Relaxed structures from a DFT study of Fe on Si's site at the 30° Shockley partial in Si (Fd-3m)

They can include metastable forms and reference structures, such as a clean host or a free molecule. Learned potentials proposed many of the starting structures, and made any amorphous part.

The defect in the dipole's cell (FeSi575, charge -2, net moment 3.1 μB), relaxed in r2SCAN:
576
Lattice="20.5541 -18.8822 0.9265 19.5229 18.8822 -0.7957 0 0 15.3992" pbc="T T T"
Si 11.99 9.036 -0.33
Si 27.57 9.819 -0.256
Si 16.497 5.892 -0.16
Si 25.386 6.665 -0.168
Si 25.364 9.015 -0.181
Si 14.227 9.827 -0.215
Si 14.245 12.198 -0.202
Si 16.552 3.535 -0.089
Si 23.232 3.527 -0.068
Si 23.174 5.88 -0.125
Si 18.724 6.67 -0.13
Si 18.703 9.028 -0.148
Si 20.928 9.808 -0.139
Si 20.936 12.165 -0.112
Si 23.157 12.948 -0.133
Si 16.491 12.968 -0.13
Si 16.543 15.33 -0.059
Si 23.193 15.305 -0.067
Si 21.022 2.74 -0.048
Si 18.791 16.11 -0.027
Si 12.385 -0.413 0.146
Si 18.92 -0.399 0.083
Si 14.556 0.39 0.072
Si 21.126 0.385 0.064
Si 25.765 -2.75 0.25
Si 12.428 -2.78 0.273
Si 10.291 -6.036 0.443
Si 10.289 -3.727 0.442
Si 30.296 -3.481 0.396
Si 30.297 -5.856 0.479
Si 8.051 -6.73 0.56
Si 32.53 -2.683 0.622
Si 5.878 -2.775 0.673
Si 5.955 -0.394 0.85
Si 3.79 0.407 0.941
Si 39.539 -0.405 1.072
Si 37.346 0.397 1.114
Si 4.068 2.762 1.165
Si 6.337 3.529 1.245
Si 6.381 5.894 1.319
Fe 32.814 -0.484 1.351
Si 33.13 3.597 1.455
Si 33.136 5.936 1.49
Si 8.63 6.652 1.514
Si 28.709 6.707 1.621
Si 28.693 9.047 1.639
Si 10.876 9.857 1.566
Si 9.191 -0.624 1.722
Si 10.954 2.694 1.677
Si 30.945 2.798 1.702
Si 13.136 5.883 1.672
Si 26.511 5.888 1.744
Si 15.365 6.676 1.748
Si 15.351 9.04 1.72
Si 13.177 3.519 1.758
Si 26.56 3.534 1.8
Si 19.842 5.882 1.804
Si 22.061 6.663 1.799
Si 22.037 9.016 1.783
Si 17.585 9.818 1.771
Si 24.255 9.797 1.751
Si 24.254 12.146 1.774
Si 17.599 12.179 1.796
Si 19.831 12.957 1.82
Si 24.489 0.386 1.945
Si 17.681 2.744 1.858
Si 24.358 2.74 1.856
Si 19.899 3.527 1.865
Si 19.88 15.315 1.89
Si 22.109 16.106 1.88
Si 15.603 -0.401 2.044
Si 22.281 -0.402 1.979
Si 28.895 -0.372 1.984
Si 11.252 0.368 2.042
Si 17.808 0.392 2.005
Si 17.964 -16.116 2.102
Si 20.188 -15.321 2.083
Si 20.184 -3.537 2.116
Si 15.732 -2.755 2.134
Si 22.401 -2.755 2.119
Si 20.243 -12.964 2.157
Si 15.823 -12.161 2.212
Si 22.472 -12.181 2.171
Si 15.826 -9.813 2.237
Si 22.49 -9.821 2.2
Si 18.041 -9.028 2.199
Si 24.722 -9.042 2.244
Si 18.02 -6.675 2.185
Si 24.712 -6.68 2.222
Si 20.237 -5.891 2.174
Si 13.533 -3.555 2.199
Si 26.913 -3.528 2.211
Si 13.575 -5.908 2.25
Si 26.942 -5.891 2.292
Si 9.174 -2.885 2.333
Si 29.138 -2.707 2.276
Si 29.202 -9.847 2.394
Si 11.391 -9.069 2.357
Si 11.379 -6.73 2.378
Si 31.442 -6.639 2.439
Si 30.99 0.545 2.446
Si 6.944 -5.959 2.503
Si 6.964 -3.62 2.548
Si 33.673 -5.819 2.611
Si 33.694 -3.416 2.625
Si 7.26 0.364 2.699
Si 35.976 -2.728 2.783
Si 2.717 -0.407 2.859
Si 0.527 0.399 2.908
Si 36.18 -0.366 3.004
Si 34.007 0.516 3.111
Si 7.483 2.705 3.152
Si 34.212 2.839 3.369
Si 32.032 6.712 3.436
Si 9.754 3.436 3.534
Si 9.757 5.828 3.471
Si 11.99 9.041 3.516
Si 29.809 3.697 3.562
Si 29.795 6.009 3.556
Si 11.99 6.658 3.568
Si 14.221 9.847 3.621
Si 27.586 9.805 3.591
Si 14.231 12.227 3.624
Si 14.32 2.736 3.723
Si 27.666 2.758 3.728
Si 16.493 5.888 3.688
Si 23.185 5.88 3.721
Si 18.72 6.669 3.719
Si 25.397 6.669 3.675
Si 18.703 9.027 3.698
Si 25.371 9.02 3.666
Si 20.929 9.808 3.709
Si 20.942 12.167 3.733
Si 23.166 12.949 3.713
Si 16.481 12.978 3.714
Si 21.03 2.741 3.799
Si 16.545 3.529 3.761
Si 23.239 3.525 3.777
Si 16.525 15.341 3.779
Si 23.214 15.308 3.776
Si 18.773 16.115 3.823
Si 18.961 -0.397 3.92
Si 25.533 -0.401 3.92
Si 21.166 0.387 3.901
Si 27.71 0.391 3.858
Si 21.277 -16.115 3.999
Si 23.52 -15.323 4.023
Si 19.062 -2.751 4.031
Si 14.447 0.386 3.951
Si 16.899 -15.288 4.056
Si 23.58 -12.963 4.098
Si 16.929 -12.941 4.121
Si 19.146 -12.162 4.091
Si 19.153 -9.809 4.121
Si 21.376 -9.03 4.122
Si 21.356 -6.675 4.107
Si 16.908 -5.894 4.112
Si 23.581 -5.897 4.132
Si 16.854 -3.541 4.058
Si 23.531 -3.541 4.065
Si 12.422 -2.776 4.129
Si 25.752 -2.748 4.1
Si 12.234 -0.43 4.051
Si 25.822 -12.187 4.161
Si 25.848 -9.819 4.182
Si 14.717 -9.032 4.172
Si 14.697 -6.683 4.163
Si 28.095 -6.653 4.243
Si 12.511 -9.839 4.254
Si 28.087 -9.034 4.293
Si 10.248 -5.917 4.299
Si 30.331 -5.822 4.334
Si 10.23 -3.555 4.305
Si 30.347 -3.43 4.267
Si 8.049 -6.73 4.411
Si 5.919 -2.795 4.514
Si 32.626 -2.672 4.606
Si 6.136 -0.432 4.637
Si 3.928 0.39 4.743
Si 39.466 -0.399 4.938
Si 30.907 0.638 4.853
Si 32.987 -0.348 5.05
Si 37.263 0.407 4.985
Si 4.088 2.754 5.003
Si 6.351 3.519 5.077
Si 6.39 5.888 5.16
Si 33.129 3.651 5.303
Si 30.929 2.898 5.43
Si 33.137 5.977 5.355
Si 8.635 6.65 5.358
Si 10.875 9.852 5.416
Si 10.927 2.68 5.542
Si 13.127 5.873 5.522
Si 28.702 6.715 5.517
Si 28.691 9.052 5.513
Si 13.162 3.505 5.611
Si 26.548 3.541 5.648
Si 19.845 5.882 5.649
Si 26.503 5.894 5.601
Si 15.358 6.673 5.592
Si 22.063 6.662 5.643
Si 15.347 9.041 5.557
Si 22.037 9.015 5.63
Si 17.584 9.815 5.615
Si 24.254 9.794 5.6
Si 24.251 12.143 5.627
Si 17.6 12.177 5.634
Si 28.958 -0.355 5.744
Si 17.686 2.744 5.702
Si 24.349 2.743 5.714
Si 19.902 3.527 5.711
Si 19.834 12.956 5.662
Si 19.887 15.315 5.727
Si 22.119 16.107 5.717
Si 15.636 -0.402 5.849
Si 17.832 0.392 5.825
Si 24.447 0.389 5.84
Si 20.184 -15.319 5.94
Si 22.251 -0.402 5.859
Si 17.955 -16.111 5.963
Si 20.239 -12.961 6.009
Si 22.469 -12.175 6.024
Si 18.019 -6.671 6.041
Si 20.236 -5.89 6.027
Si 13.54 -3.559 6.047
Si 20.18 -3.536 5.969
Si 15.736 -2.756 5.975
Si 22.396 -2.754 5.972
Si 11.099 0.348 5.991
Si 15.83 -12.147 6.062
Si 15.828 -9.801 6.09
Si 22.491 -9.815 6.051
Si 18.044 -9.022 6.052
Si 24.724 -9.035 6.096
Si 24.718 -6.672 6.071
Si 13.58 -5.911 6.093
Si 26.95 -5.878 6.141
Si 26.919 -3.512 6.059
Si 29.153 -2.69 6.127
Si 29.204 -9.849 6.242
Si 11.391 -9.07 6.184
Si 11.382 -6.733 6.18
Si 31.444 -6.646 6.298
Si 9.148 -2.876 6.311
Si 6.939 -5.963 6.357
Si 6.947 -3.625 6.426
Si 33.687 -5.874 6.487
Si 33.72 -3.501 6.55
Si 2.771 -0.405 6.648
Si 7.099 0.391 6.65
Si 35.988 -2.752 6.654
Si 0.575 0.398 6.706
Si 36.158 -0.389 6.922
Si 9.15 -0.622 6.963
Si 7.454 2.722 7.021
Si 33.955 0.428 7.064
Si 34.163 2.789 7.194
Si 9.749 5.831 7.324
Si 32.027 6.731 7.3
Si 9.738 3.443 7.39
Si 29.848 3.565 7.423
Si 29.827 5.92 7.413
Si 11.986 6.653 7.419
Si 11.991 9.033 7.366
Si 27.57 9.82 7.443
Si 16.498 5.89 7.531
Si 25.385 6.667 7.53
Si 18.703 9.027 7.545
Si 25.364 9.017 7.518
Si 14.23 9.819 7.475
Si 14.253 12.188 7.485
Si 14.333 2.736 7.569
Si 27.66 2.769 7.575
Si 16.553 3.534 7.606
Si 23.229 3.529 7.63
Si 23.174 5.881 7.574
Si 18.724 6.67 7.566
Si 20.929 9.807 7.557
Si 20.936 12.164 7.582
Si 23.158 12.947 7.563
Si 16.497 12.958 7.564
Si 16.555 15.318 7.634
Si 23.193 15.304 7.628
Si 25.625 -0.395 7.747
Si 27.831 0.421 7.671
Si 21.02 2.741 7.651
Si 18.8 16.107 7.67
Si 21.292 -16.117 7.842
Si 12.386 -0.414 7.845
Si 18.918 -0.398 7.783
Si 14.558 0.389 7.771
Si 21.123 0.387 7.764
Si 16.865 -15.313 7.91
Si 23.533 -15.326 7.863
Si 23.585 -12.966 7.942
Si 19.135 -12.173 7.943
Si 16.845 -3.538 7.91
Si 23.534 -3.536 7.914
Si 19.053 -2.75 7.882
Si 25.759 -2.746 7.949
Si 16.912 -12.956 7.974
Si 25.828 -12.195 8.006
Si 19.15 -9.817 7.971
Si 25.849 -9.825 8.029
Si 14.711 -9.031 8.027
Si 21.374 -9.033 7.973
Si 14.687 -6.682 8.018
Si 21.359 -6.676 7.957
Si 16.898 -5.891 7.965
Si 23.584 -5.894 7.981
Si 12.429 -2.781 7.972
Si 12.494 -9.809 8.113
Si 28.087 -9.039 8.142
Si 28.089 -6.658 8.094
Si 10.292 -6.038 8.144
Si 10.289 -3.729 8.142
Si 30.327 -3.44 8.13
Si 30.324 -5.832 8.189
Si 8.051 -6.73 8.26
Si 5.879 -2.777 8.37
Si 32.599 -2.708 8.492
Si 5.956 -0.396 8.543
Si 3.792 0.407 8.631
Si 39.558 -0.408 8.76
Si 37.37 0.398 8.806
Si 4.068 2.761 8.863
Si 6.337 3.527 8.943
Si 32.828 -0.375 8.989
Si 6.381 5.892 9.018
Si 33.121 3.606 9.163
Si 33.135 5.945 9.199
Si 8.63 6.648 9.212
Si 28.7 6.722 9.334
Si 28.689 9.058 9.347
Si 10.876 9.842 9.265
Si 9.19 -0.625 9.419
Si 10.954 2.692 9.376
Si 30.912 2.871 9.382
Si 13.136 5.879 9.369
Si 26.505 5.896 9.448
Si 15.368 6.666 9.442
Si 15.357 9.026 9.41
Si 13.177 3.517 9.456
Si 26.549 3.543 9.504
Si 19.841 5.883 9.503
Si 22.06 6.664 9.499
Si 22.036 9.017 9.482
Si 17.588 9.809 9.467
Si 24.254 9.797 9.451
Si 24.253 12.147 9.473
Si 17.605 12.168 9.491
Si 19.836 12.952 9.517
Si 17.68 2.746 9.557
Si 24.35 2.745 9.558
Si 19.899 3.528 9.566
Si 19.887 15.309 9.588
Si 22.114 16.104 9.577
Si 15.603 -0.4 9.745
Si 22.271 -0.401 9.684
Si 28.836 -0.376 9.665
Si 11.251 0.367 9.741
Si 17.808 0.393 9.706
Si 24.474 0.391 9.654
Si 17.968 -16.116 9.802
Si 20.193 -15.321 9.782
Si 20.179 -3.537 9.815
Si 15.732 -2.754 9.835
Si 22.395 -2.754 9.818
Si 20.243 -12.964 9.856
Si 15.824 -12.159 9.916
Si 22.473 -12.181 9.87
Si 15.825 -9.81 9.94
Si 22.49 -9.821 9.9
Si 18.041 -9.028 9.9
Si 24.722 -9.042 9.944
Si 18.019 -6.675 9.886
Si 24.711 -6.68 9.921
Si 20.235 -5.892 9.874
Si 13.533 -3.553 9.9
Si 26.902 -3.527 9.913
Si 13.575 -5.906 9.952
Si 26.941 -5.89 9.994
Si 9.173 -2.885 10.032
Si 29.127 -2.707 9.992
Si 30.903 0.608 9.986
Si 29.202 -9.852 10.093
Si 11.39 -9.064 10.068
Si 11.379 -6.726 10.084
Si 31.449 -6.659 10.145
Si 6.944 -5.96 10.204
Si 6.963 -3.62 10.248
Si 33.699 -5.903 10.331
Si 33.742 -3.538 10.396
Si 7.257 0.362 10.397
Si 36.013 -2.774 10.495
Si 2.73 -0.41 10.552
Si 0.544 0.396 10.6
Si 36.298 -0.42 10.72
Si 34.13 0.367 10.839
Si 7.481 2.702 10.851
Si 34.203 2.749 11.034
Si 9.752 3.431 11.233
Si 9.755 5.822 11.17
Si 32.036 6.702 11.15
Si 11.991 9.026 11.217
Si 29.802 3.705 11.277
Si 29.793 6.014 11.264
Si 11.989 6.648 11.268
Si 14.233 9.802 11.322
Si 27.583 9.807 11.299
Si 14.256 12.163 11.333
Si 14.319 2.737 11.424
Si 27.659 2.765 11.429
Si 16.492 5.888 11.389
Si 23.182 5.881 11.424
Si 18.719 6.668 11.42
Si 25.394 6.672 11.381
Si 18.702 9.026 11.4
Si 25.368 9.022 11.369
Si 20.928 9.808 11.41
Si 20.942 12.166 11.435
Si 16.494 12.95 11.418
Si 23.166 12.949 11.414
Si 21.028 2.742 11.501
Si 16.545 3.529 11.462
Si 23.238 3.527 11.482
Si 16.547 15.308 11.496
Si 23.215 15.307 11.477
Si 18.788 16.103 11.525
Si 18.96 -0.396 11.624
Si 25.532 -0.4 11.622
Si 21.165 0.389 11.608
Si 27.708 0.398 11.565
Si 21.279 -16.118 11.699
Si 23.521 -15.325 11.723
Si 19.061 -2.75 11.732
Si 14.446 0.387 11.652
Si 16.885 -15.322 11.755
Si 16.919 -12.965 11.821
Si 23.579 -12.965 11.798
Si 19.138 -12.177 11.791
Si 19.148 -9.82 11.82
Si 21.371 -9.037 11.822
Si 21.352 -6.68 11.806
Si 16.907 -5.894 11.813
Si 23.576 -5.901 11.83
Si 16.854 -3.541 11.759
Si 23.522 -3.544 11.763
Si 12.421 -2.775 11.83
Si 25.739 -2.749 11.799
Si 12.233 -0.429 11.751
Si 25.821 -12.191 11.861
Si 25.846 -9.824 11.881
Si 14.716 -9.033 11.875
Si 14.697 -6.683 11.865
Si 28.091 -6.663 11.942
Si 12.513 -9.845 11.961
Si 28.085 -9.042 11.992
Si 10.246 -5.913 12.002
Si 30.328 -5.843 12.033
Si 10.229 -3.552 12.006
Si 30.343 -3.456 11.97
Si 8.047 -6.728 12.115
Si 5.919 -2.795 12.215
Si 32.631 -2.733 12.313
Si 6.135 -0.433 12.339
Si 3.926 0.388 12.445
Si 30.971 0.585 12.446
Si 39.512 -0.411 12.639
Si 37.328 0.39 12.695
Si 4.086 2.752 12.703
Si 33.036 -0.42 12.759
Si 6.349 3.516 12.777
Si 6.388 5.884 12.859
Si 33.151 3.57 13.002
Si 33.149 5.918 13.05
Si 30.943 2.84 13.105
Si 8.633 6.643 13.057
Si 10.872 9.838 13.114
Si 10.926 2.679 13.243
Si 13.126 5.871 13.225
Si 28.707 6.706 13.23
Si 28.693 9.046 13.218
Si 13.161 3.504 13.312
Si 26.505 5.893 13.304
Si 15.359 6.667 13.299
Si 22.061 6.663 13.346
Si 15.35 9.032 13.271
Si 22.035 9.016 13.332
Si 17.585 9.811 13.322
Si 24.252 9.795 13.302
Si 24.249 12.144 13.329
Si 17.604 12.171 13.347
Si 29.005 -0.366 13.412
Si 17.685 2.746 13.404
Si 24.353 2.742 13.417
Si 19.901 3.528 13.413
Si 26.553 3.54 13.356
Si 19.843 5.883 13.352
Si 19.836 12.954 13.367
Si 19.89 15.312 13.435
Si 22.12 16.106 13.421
Si 15.635 -0.402 13.55
Si 17.831 0.393 13.527
Si 24.462 0.388 13.549
Si 20.182 -15.323 13.639
Si 22.261 -0.402 13.562
Si 17.956 -16.124 13.664
Si 20.238 -12.966 13.709
Si 22.467 -12.178 13.723
Si 22.488 -9.819 13.75
Si 18.018 -6.677 13.74
Si 20.235 -5.893 13.727
Si 13.539 -3.558 13.747
Si 20.18 -3.538 13.669
Si 26.905 -3.519 13.749
Si 15.736 -2.755 13.676
Si 22.396 -2.756 13.674
Si 11.097 0.349 13.692
Si 15.828 -12.165 13.762
Si 15.826 -9.815 13.789
Si 18.041 -9.031 13.751
Si 24.721 -9.04 13.795
Si 24.713 -6.677 13.769
Si 13.58 -5.91 13.793
Si 26.944 -5.887 13.838
Si 29.134 -2.707 13.813
Si 29.2 -9.858 13.942
Si 11.39 -9.07 13.885
Si 11.382 -6.733 13.879
Si 31.439 -6.666 13.997
Si 9.146 -2.873 14.011
Si 6.937 -5.961 14.06
Si 6.945 -3.623 14.128
Si 33.695 -5.929 14.169
Si 33.732 -3.582 14.23
Si 35.989 -2.77 14.345
Si 2.775 -0.406 14.358
Si 0.579 0.394 14.422
Si 7.096 0.392 14.353
Si 36.189 -0.406 14.591
Si 9.148 -0.62 14.665
Si 7.453 2.723 14.722
Si 33.975 0.287 14.836
Si 34.161 2.687 14.911
Si 9.748 5.832 15.025
Si 32.035 6.709 14.986
Si 9.737 3.444 15.091
Si 29.882 3.506 15.129
Si 29.845 5.876 15.11
Si 11.986 6.655 15.121
Si 14.332 2.736 15.27
Si 27.678 2.755 15.273
Si 25.667 -0.398 15.446
Si 27.892 0.411 15.37
Si 21.289 -16.119 15.543
Si 16.844 -15.34 15.609
Si 23.529 -15.329 15.563
Si 23.582 -12.971 15.641
Si 19.129 -12.183 15.643
Si 16.846 -3.54 15.61
Si 23.538 -3.537 15.613
Si 19.054 -2.752 15.583
Si 16.907 -12.978 15.673
Si 25.823 -12.202 15.705
Si 19.147 -9.824 15.671
Si 25.841 -9.835 15.728
Si 14.71 -9.037 15.723
Si 21.371 -9.037 15.673
Si 14.687 -6.687 15.716
Si 21.359 -6.678 15.656
Si 16.898 -5.894 15.663
Si 23.585 -5.896 15.68
Si 12.497 -9.826 15.803
Si 28.076 -9.054 15.84
Si 28.073 -6.68 15.79
